Relaxed structures from a DFT study of these cases:
- solid Sc(C5HMe4)2(allyl) (C5HMe4 has SMILES Cc1c(C)c(C)[cH-]c1C); molecular crystal, 4 formula units per primitive cell
- gaseous Sc(C5HMe4)2(allyl) (C5HMe4 has SMILES Cc1c(C)c(C)[cH-]c1C); 4 formula units per primitive cell

They can include metastable forms, forms that only their symmetry keeps from distorting, and reference structures, such as a clean host or a free molecule. Many lattices were held, and may come from another functional.

The crystal (ScC21H31), relaxed in rev-vdW-DF2 with the lattice free:
{"group": "P2_1/c", "cell": {"a": 8.737, "b": 14.609, "c": 16.271, "beta": 120.5}, "sites": [["C", "4e", 0.0024, 0.1724, 0.1341], ["C", "4e", 0.0063, 0.5298, 0.7888], ["C", "4e", 0.0106, 0.211, 0.3599], ["C", "4e", 0.0836, 0.0782, 0.8635], ["C", "4e", 0.0952, 0.6895, 0.9432], ["C", "4e", 0.0952, 0.1888, 0.6084], ["C", "4e", 0.106, 0.5804, 0.6905], ["C", "4e", 0.1455, 0.048, 0.8019], ["C", "4e", 0.1519, 0.7245, 0.4267], ["C", "4e", 0.1551, 0.2254, 0.1561], ["C", "4e", 0.1555, 0.6949, 0.2211], ["C", "4e", 0.1618, 0.5511, 0.7854], ["C", "4e", 0.175, 0.198, 0.3664], ["C", "4e", 0.1985, 0.0921, 0.969], ["C", "4e", 0.2117, 0.1171, 0.6025], ["C", "4e", 0.2146, 0.6192, 0.014], ["C", "4e", 0.2292, 0.5984, 0.6536], ["C", "4e", 0.3367, 0.0359, 0.8298], ["C", "4e", 0.3411, 0.6942, 0.4685], ["C", "4e", 0.3449, 0.1942, 0.2127], ["C", "4e", 0.3515, 0.5393, 0.8639], ["H", "4e", 0.0035, 0.1031, 0.1595], ["H", "4e", 0.0037, 0.5013, 0.8499], ["H", "4e", 0.0113, 0.249, 0.9172], ["H", "4e", 0.1242, 0.1211, 0.0009], ["H", "4e", 0.1582, 0.0476, 0.5964], ["H", "4e", 0.1661, 0.6381, 0.5868], ["H", "4e", 0.1707, 0.6422, 0.2723], ["H", "4e", 0.1722, 0.5487, 0.9892], ["H", "4e", 0.1906, 0.1456, 0.3233], ["H", "4e", 0.2158, 0.6266, 0.082], ["H", "4e", 0.2254, 0.128, 0.5392], ["H", "4e", 0.2529, 0.0257, 0.0048], ["H", "4e", 0.2748, 0.5332, 0.6386], ["H", "4e", 0.2756, 0.714, 0.2204], ["H", "4e", 0.2962, 0.2193, 0.431], ["H", "4e", 0.3128, 0.1371, 0.9877], ["H", "4e", 0.3464, 0.1182, 0.6656], ["H", "4e", 0.3472, 0.6217, 0.4519], ["H", "4e", 0.3488, 0.5078, 0.2782], ["H", "4e", 0.3489, 0.6357, 0.7062], ["H", "4e", 0.3527, 0.6264, 0.0302], ["H", "4e", 0.3546, 0.1268, 0.2453], ["H", "4e", 0.3589, 0.5003, 0.9236], ["H", "4e", 0.4037, 0.1876, 0.1667], ["H", "4e", 0.4038, 0.1014, 0.8343], ["H", "4e", 0.4142, 0.0038, 0.9008], ["H", "4e", 0.4142, 0.7338, 0.4414], ["H", "4e", 0.4157, 0.7016, 0.5469], ["H", "4e", 0.4214, 0.6051, 0.8928], ["H", "4e", 0.4294, 0.5019, 0.8385], ["H", "4e", 0.4305, 0.2419, 0.2708], ["Sc", "4e", 0.0004, 0.1952, 0.731]]}

A free molecule (21 C, 31 H and 1 Sc atoms), relaxed in rev-vdW-DF2:
53
pbc="F F F"
H 2.366 -1.731 2.111
H 2.986 -0.143 1.601
H 2.574 -0.428 3.298
H -2.905 -1.734 1.268
H -3.474 -0.431 2.331
H -3.337 -0.146 0.59
H -2.941 -0.448 -2.126
H -2.15 0.425 -3.456
H -2.463 -1.316 -3.595
H 3.458 -0.445 -1.102
H 3.12 0.428 -2.612
H 3.463 -1.313 -2.647
H 0.807 3.265 2.299
H 1.262 2.31 3.718
H 2.248 2.227 2.247
H -2.361 2.308 3.139
H -2.84 2.224 1.433
H -1.488 3.264 1.932
H -1.423 -3.784 -1.633
H -2.498 -2.559 -0.937
H -1.229 -3.305 0.06
H 1.865 -3.782 -1.107
H 2.669 -2.556 -0.11
H 1.152 -3.304 0.441
H -1.04 2.031 -2.245
H -2.042 2.712 -0.849
H 1.686 2.032 -1.809
H 2.202 2.715 -0.17
H -0.061 3.346 0.372
H -0.26 -2.105 1.633
H 0.534 0.656 -3.341
C 2.261 -0.649 2.263
C -2.853 -0.652 1.445
C -2.154 -0.52 -2.895
C 2.95 -0.517 -2.079
C 1.213 2.292 2.614
C -1.971 2.291 2.105
C -1.459 -2.92 -0.944
C 1.684 -2.918 -0.442
C -1.073 2.357 -1.205
C 1.393 2.358 -0.81
C 0.088 2.794 -0.561
C -0.279 -1.023 1.748
C 0.424 -0.181 -2.651
C 0.848 -0.201 2.024
C -1.437 -0.203 1.658
C -0.802 -0.815 -2.313
C 1.485 -0.813 -1.947
C 0.379 1.141 2.142
C -1.03 1.14 1.917
C -0.502 -1.857 -1.39
C 0.912 -1.856 -1.164
Sc 0.04 0.34 -0.251

A free molecule (21 C, 31 H and 1 Sc atoms), relaxed in rev-vdW-DF2:
53
pbc="F F F"
H 2.52 -0.407 2.892
H 0.95 -1.222 3.097
H 2.426 -2.181 2.922
H 2.855 0.822 -2.288
H 3.17 -0.786 -2.971
H 1.579 -0.037 -3.18
H 1.253 1.63 3.002
H 2.48 2.139 1.818
H 1.394 3.336 2.548
H -1.372 1.634 -2.981
H 0.285 2.273 -3.066
H -1.08 3.373 -2.791
H -0.092 -4.121 0.216
H 1.31 -4.205 1.293
H -0.143 -3.334 1.812
H 1.519 -3.62 -2.426
H 0.594 -2.268 -3.109
H -0.181 -3.397 -1.978
H -1.777 3.012 2.906
H -1.147 1.395 3.27
H -2.693 1.578 2.413
H -3.239 2.094 -1.447
H -3.603 1.354 0.126
H -3.426 3.111 -0.009
H -2.461 0.034 -1.558
H -1.732 -1.418 -2.441
H -2.597 -0.221 1.169
H -1.963 -1.822 1.837
H -1.615 -2.7 -0.393
H 2.941 0.479 0.381
H 1.703 2.383 -0.812
C 1.919 -1.267 2.567
C 2.409 -0.167 -2.465
C 1.445 2.305 2.153
C -0.68 2.374 -2.547
C 0.499 -3.542 0.941
C 0.754 -2.857 -2.193
C -1.676 1.987 2.506
C -3.021 2.149 -0.371
C -1.921 -0.911 -1.493
C -2.044 -1.144 0.985
C -1.942 -1.658 -0.312
C 2.327 -0.387 0.137
C 0.721 2.249 -0.359
C 1.76 -1.288 1.075
C 1.965 -0.798 -1.177
C 0.462 2.12 1.036
C -0.509 2.207 -1.065
C 1.068 -2.294 0.338
C 1.194 -1.993 -1.052
C -0.949 1.996 1.195
C -1.551 2.06 -0.099
Sc -0.089 -0.052 -0.049

A free molecule (21 C, 31 H and 1 Sc atoms), relaxed in rev-vdW-DF2:
53
pbc="F F F"
H -1.813 -2.556 -2.291
H -1.587 -1.157 -3.362
H -0.717 -2.668 -3.684
H 2.153 -2.683 1.438
H 3.365 -2.853 0.156
H 3.293 -1.359 1.102
H -1.462 -2.821 1.778
H 0.23 -2.911 2.315
H -1.053 -2.52 3.476
H 1.199 3.096 1.273
H 2.395 1.977 1.964
H 1.326 2.91 3.032
H 1.22 1.36 -3.385
H 1.974 -0.038 -4.167
H 0.213 0.142 -4.207
H 4.01 0.008 -1.917
H 3.637 0.454 -0.24
H 2.96 1.398 -1.586
H -3.362 -0.465 3.131
H -3.305 -1.218 1.527
H -3.695 0.508 1.688
H -1.168 3.504 1.778
H -2.611 2.663 1.172
H -2.319 2.783 2.915
H -0.678 2.81 -0.282
H 0.358 2.697 -1.805
H -2.779 1.048 -0.184
H -2.955 -0.046 -1.661
H -1.157 1.096 -2.81
H 0.027 -3.054 -0.353
H 1.673 -0.549 2.355
C -1.068 -1.999 -2.878
C 2.672 -2.139 0.637
C -0.711 -2.356 2.438
C 1.369 2.36 2.076
C 1.1 0.28 -3.571
C 3.209 0.378 -1.251
C -3.059 -0.299 2.081
C -1.821 2.634 1.941
C -0.421 2.251 -1.183
C -2.344 0.669 -1.108
C -1.36 1.397 -1.777
C 0.506 -2.191 -0.816
C 0.677 -0.143 2.195
C 0.077 -1.555 -2.018
C 1.726 -1.588 -0.386
C -0.535 -0.892 2.161
C 0.374 1.236 2.048
C 1.014 -0.524 -2.31
C 2.009 -0.522 -1.284
C -1.601 0.039 2.001
C -1.042 1.354 1.938
Sc -0.147 0.054 -0.1
